Relaxed surfaces of Zr3GaN (Cmcm)

Miller indices refer to the conventional cell with roughly a = 3.4 Å, b = 11.4 Å, c = 8.9 Å. A slab's termination, or an adsorbate's site, needn't be the most stable one. Unless it was free, the lattice is the bulk crystal's, which may come from another functional.

A (130) slab (6 Ga, 6 N and 18 Zr atoms), relaxed in RPBE:
30
Lattice="7.712 0 0 0 8.9463 0 0 0 21.3369" pbc="T T F"
Ga 2.102 6.71 7.441
Zr 7.545 4.831 7.85
Zr 7.545 8.588 7.85
Zr 4.992 6.71 7.989
N 5.444 0.031 8.191
Ga 1.009 2.237 8.187
N 5.444 4.442 8.191
Zr 3.317 0.458 8.519
Zr 3.317 4.015 8.519
Zr 5.911 2.237 8.758
Ga 7.638 6.71 9.881
Zr 2.75 6.71 10.226
Zr 5.445 4.965 10.578
Zr 5.445 8.454 10.578
N 3.175 0 10.668
N 3.175 4.473 10.668
Zr 0.906 0.492 10.759
Zr 0.906 3.981 10.759
Zr 3.601 2.237 11.111
Ga 6.425 2.237 11.456
Zr 0.44 6.71 12.579
Zr 3.034 4.931 12.818
Zr 3.034 8.488 12.818
N 0.907 4.505 13.146
Ga 5.342 6.71 13.15
N 0.907 8.915 13.146
Zr 1.359 2.237 13.348
Zr 6.518 0.358 13.487
Zr 6.518 4.115 13.487
Ga 4.248 2.237 13.896

A (130) slab with N added as an adsorbate (6 Ga, 7 N and 18 Zr atoms), relaxed in RPBE with the first 16 atoms held:
31
Lattice="7.712 0 0 0 8.9463 0 0 0 21.3369" pbc="T T F"
Ga 2.102 6.71 6.191
Zr 7.545 4.831 6.6
Zr 7.545 8.588 6.6
Zr 4.992 6.71 6.739
N 5.444 0.031 6.941
Ga 1.009 2.237 6.937
N 5.444 4.442 6.941
Zr 3.317 0.458 7.269
Zr 3.317 4.015 7.269
Zr 5.911 2.237 7.508
Ga 7.638 6.71 8.631
Zr 2.75 6.71 8.976
Zr 5.445 4.965 9.328
Zr 5.445 8.454 9.328
N 3.175 0 9.418
N 3.175 4.473 9.418
Zr 0.907 0.492 9.52
Zr 0.907 3.981 9.52
Zr 3.597 2.237 9.794
Ga 6.428 2.236 10.187
Zr 0.435 6.71 11.334
Zr 3.064 4.921 11.579
Zr 3.064 8.498 11.579
N 0.931 4.531 11.868
Ga 5.342 6.71 11.921
N 0.931 8.887 11.868
Zr 1.314 2.236 12.173
Zr 6.606 0.454 12.404
Zr 6.606 4.017 12.404
Ga 4.099 2.238 12.545
N 7.187 2.236 13.252

A (130) slab with N added as an adsorbate (6 Ga, 7 N and 18 Zr atoms), relaxed in RPBE with the first 16 atoms held:
31
Lattice="7.712 0 0 0 8.9463 0 0 0 21.3369" pbc="T T F"
Ga 2.102 6.71 6.191
Zr 7.545 4.831 6.6
Zr 7.545 8.588 6.6
Zr 4.992 6.71 6.739
N 5.444 0.031 6.941
Ga 1.009 2.237 6.937
N 5.444 4.442 6.941
Zr 3.317 0.458 7.269
Zr 3.317 4.015 7.269
Zr 5.911 2.237 7.508
Ga 7.638 6.71 8.631
Zr 2.75 6.71 8.976
Zr 5.445 4.965 9.328
Zr 5.445 8.454 9.328
N 3.175 0 9.418
N 3.175 4.473 9.418
Zr 0.881 0.53 9.465
Zr 0.881 3.943 9.465
Zr 3.624 2.237 9.817
Ga 6.428 2.237 10.183
Zr 0.48 6.71 11.37
N 2.565 6.71 11.382
Zr 3.01 4.766 11.582
Zr 3.01 8.653 11.582
Ga 5.409 6.71 11.799
N 0.824 0.039 11.871
N 0.824 4.434 11.871
Zr 1.234 2.237 12.108
Zr 6.398 0.38 12.233
Zr 6.398 4.094 12.233
Ga 4.206 2.237 12.717

A (130) slab (8 Ga, 8 N and 24 Zr atoms), relaxed in RPBE:
40
Lattice="7.712 0 0 0 8.9463 0 0 0 23.8898" pbc="T T F"
Ga 2.093 6.71 7.545
Zr 7.543 4.871 7.9
Zr 4.946 6.71 7.883
Zr 7.543 8.549 7.9
N 5.417 0.009 8.115
N 5.417 4.465 8.115
Ga 0.977 2.237 8.247
Zr 3.257 0.45 8.521
Zr 3.257 4.023 8.521
Zr 5.861 2.237 8.616
Ga 7.684 6.71 10.006
Zr 2.822 6.71 10.346
Zr 5.427 4.883 10.425
Zr 5.427 8.536 10.425
N 3.188 0.022 10.717
N 3.188 4.451 10.717
Zr 0.96 0.457 10.886
Zr 0.96 4.016 10.886
Zr 3.654 2.237 11.118
Ga 6.461 2.237 11.313
Ga 5.334 6.71 12.577
Zr 0.428 6.71 12.771
Zr 3.123 4.93 13.003
Zr 3.123 8.489 13.003
N 0.895 4.495 13.173
N 0.895 8.925 13.173
Zr 6.367 0.41 13.465
Zr 1.26 2.237 13.543
Zr 6.367 4.063 13.465
Ga 4.11 2.237 13.884
Zr 5.934 6.71 15.274
Zr 0.825 4.923 15.369
Zr 0.825 8.496 15.369
Ga 3.105 6.71 15.642
N 6.378 4.482 15.774
N 6.378 8.938 15.774
Zr 4.252 0.397 15.99
Zr 6.848 2.237 16.007
Zr 4.252 4.076 15.99
Ga 1.99 2.237 16.345

A (130) slab with O added as an adsorbate (8 Ga, 8 N, 1 O and 24 Zr atoms), relaxed in RPBE with the first 20 atoms held:
41
Lattice="7.712 0 0 0 8.9463 0 0 0 23.8898" pbc="T T F"
Ga 2.093 6.71 6.295
Zr 7.543 4.871 6.65
Zr 4.946 6.71 6.633
Zr 7.543 8.549 6.65
N 5.417 0.009 6.865
N 5.417 4.465 6.865
Ga 0.977 2.237 6.997
Zr 3.257 0.45 7.271
Zr 3.257 4.023 7.271
Zr 5.861 2.237 7.366
Ga 7.684 6.71 8.756
Zr 2.822 6.71 9.096
Zr 5.427 4.883 9.175
Zr 5.427 8.536 9.175
N 3.188 0.022 9.467
N 3.188 4.451 9.467
Zr 0.96 0.457 9.636
Zr 0.96 4.016 9.636
Zr 3.654 2.237 9.868
Ga 6.461 2.237 10.063
Ga 5.329 6.71 11.347
Zr 0.432 6.71 11.522
Zr 3.119 4.932 11.734
Zr 3.119 8.488 11.734
N 0.889 4.496 11.918
N 0.889 8.923 11.918
Zr 6.364 0.413 12.224
Zr 1.233 2.237 12.211
Zr 6.364 4.061 12.225
Ga 4.085 2.237 12.662
Zr 5.932 6.71 14.029
Zr 0.865 4.908 14.112
Zr 0.865 8.512 14.112
N 6.424 4.505 14.493
Ga 3.129 6.71 14.462
N 6.424 8.915 14.493
Zr 6.881 2.237 14.797
Zr 4.339 0.51 14.898
Ga 1.946 2.237 14.945
Zr 4.339 3.963 14.898
O 5.075 2.236 15.896

A (130) slab with O added as an adsorbate (8 Ga, 8 N, 1 O and 24 Zr atoms), relaxed in RPBE with the first 20 atoms held:
41
Lattice="7.712 0 0 0 8.9463 0 0 0 23.8898" pbc="T T F"
Ga 2.093 6.71 6.295
Zr 7.543 4.871 6.65
Zr 4.946 6.71 6.633
Zr 7.543 8.549 6.65
N 5.417 0.009 6.865
N 5.417 4.465 6.865
Ga 0.977 2.237 6.997
Zr 3.257 0.45 7.271
Zr 3.257 4.023 7.271
Zr 5.861 2.237 7.366
Ga 7.684 6.71 8.756
Zr 2.822 6.71 9.096
Zr 5.427 4.883 9.175
Zr 5.427 8.536 9.175
N 3.188 0.022 9.467
N 3.188 4.451 9.467
Zr 0.96 0.457 9.636
Zr 0.96 4.016 9.636
Zr 3.654 2.237 9.868
Ga 6.461 2.237 10.063
Ga 5.346 6.71 11.372
Zr 0.446 6.71 11.517
Zr 3.115 4.914 11.739
Zr 3.115 8.506 11.739
N 0.909 4.49 11.959
N 0.909 8.93 11.959
Zr 6.399 0.412 12.222
Zr 6.399 4.062 12.222
Zr 1.278 2.237 12.317
Ga 4.123 2.237 12.607
Zr 6.043 6.71 14.133
Zr 0.844 4.989 14.207
Ga 3.26 6.71 14.184
Zr 0.844 8.43 14.207
N 6.33 0.09 14.49
N 6.329 4.383 14.489
Zr 4.227 0.411 14.718
Zr 4.227 4.062 14.718
Zr 6.863 2.237 14.773
Ga 1.999 2.236 15.104
O 0.146 6.709 15.204
